Relaxed crystal structures

Mn3Ti5O12 (P1), relaxed in r2SCAN+U:
{"group": "P1", "cell": {"a": 10.388, "b": 5.194, "c": 5.539, "alpha": 90.41, "beta": 61.65, "gamma": 120.3}, "sites": [["Mn", "1a", 0.22, 0.72, 0.84], ["Mn", "1a", 0.719, 0.7178, 0.8389], ["Mn", "1a", 0.2232, 0.2197, 0.334], ["Ti", "1a", 0.7072, 0.2061, 0.3689], ["Ti", "1a", 0.0027, -0.0002, -0.0008], ["Ti", "1a", 0.5028, -0.002, -0.0096], ["Ti", "1a", 0.007, 0.4982, 0.4965], ["Ti", "1a", 0.5003, 0.4983, 0.4869], ["O", "1a", 0.4706, 0.3098, 0.19], ["O", "1a", 0.9533, 0.2701, 0.1928], ["O", "1a", 0.2591, 0.6417, 0.1954], ["O", "1a", 0.7717, 0.6302, 0.1861], ["O", "1a", 0.0836, 0.8859, 0.1839], ["O", "1a", 0.5981, 0.9075, 0.2057], ["O", "1a", 0.2644, 0.3809, 0.6954], ["O", "1a", 0.767, 0.3808, 0.6706], ["O", "1a", 0.081, 0.7787, 0.6861], ["O", "1a", 0.5912, 0.788, 0.6743], ["O", "1a", 0.4682, 0.1498, 0.679], ["O", "1a", 0.9635, 0.1468, 0.6902]]}

Fe3Ti5O12 (P1), relaxed in r2SCAN+U:
{"group": "P1", "cell": {"a": 10.265, "b": 5.113, "c": 5.586, "alpha": 90.8, "beta": 61.76, "gamma": 120.31}, "sites": [["Fe", "1a", 0.145, 0.645, 0.065], ["Fe", "1a", 0.3505, 0.3501, 0.9292], ["Fe", "1a", 0.852, 0.3521, 0.9377], ["Ti", "1a", 0.6464, 0.6377, 0.0511], ["Ti", "1a", 0.3485, 0.8497, 0.4427], ["Ti", "1a", 0.8478, 0.8499, 0.4382], ["Ti", "1a", 0.143, 0.1418, 0.5581], ["Ti", "1a", 0.6473, 0.1367, 0.5574], ["O", "1a", 0.4051, 0.7767, 0.7342], ["O", "1a", 0.9095, 0.7735, 0.7427], ["O", "1a", 0.2421, 0.0562, 0.7334], ["O", "1a", 0.7446, 0.0367, 0.7554], ["O", "1a", 0.1089, 0.4399, 0.7276], ["O", "1a", 0.6101, 0.4558, 0.7413], ["O", "1a", 0.0826, 0.2149, 0.2719], ["O", "1a", 0.5818, 0.2422, 0.2637], ["O", "1a", 0.2556, 0.9507, 0.2698], ["O", "1a", 0.7542, 0.9346, 0.2557], ["O", "1a", 0.3955, 0.5649, 0.2566], ["O", "1a", 0.8932, 0.552, 0.2626]]}

Fe3Ti5O12 (P1), relaxed in r2SCAN+U:
{"group": "P1", "cell": {"a": 5.091, "b": 5.12, "c": 9.829, "alpha": 75.43, "beta": 75.49, "gamma": 60.24}, "sites": [["Fe", "1a", 0, 0, 0], ["Fe", "1a", 0.1276, 0.1489, 0.5598], ["Fe", "1a", 0.6377, 0.6467, 0.0638], ["Ti", "1a", 0.2484, 0.246, 0.2501], ["Ti", "1a", 0.3862, 0.4001, 0.812], ["Ti", "1a", 0.4905, 0.5024, 0.4984], ["Ti", "1a", 0.7425, 0.7525, 0.7496], ["Ti", "1a", 0.8869, 0.8974, 0.3043], ["O", "1a", 0.0096, 0.6821, 0.8935], ["O", "1a", 0.1202, 0.4822, 0.6575], ["O", "1a", 0.1989, 0.8994, 0.3984], ["O", "1a", 0.2399, 0.6166, 0.1629], ["O", "1a", 0.3885, 0.0263, 0.8914], ["O", "1a", 0.4689, 0.7288, 0.6576], ["O", "1a", 0.4926, 0.2068, 0.4084], ["O", "1a", 0.6212, 0.9717, 0.1517], ["O", "1a", 0.6693, 0.418, 0.8956], ["O", "1a", 0.7308, 0.1336, 0.6601], ["O", "1a", 0.8795, 0.52, 0.3942], ["O", "1a", 0.9618, 0.2365, 0.1642]]}

MnTi2O4 (Cmcm), relaxed in r2SCAN+U:
{"group": "Cmcm", "cell": {"a": 2.982, "b": 9.9, "c": 9.906}, "sites": [["Mn", "4c", 0, 0.3786, 0.25], ["Ti", "8f", 0, 0.1298, 0.0722], ["O", "4c", 0, 0.0417, 0.25], ["O", "8f", 0, 0.2252, 0.6108], ["O", "4b", 0, 0.5, 0]]}
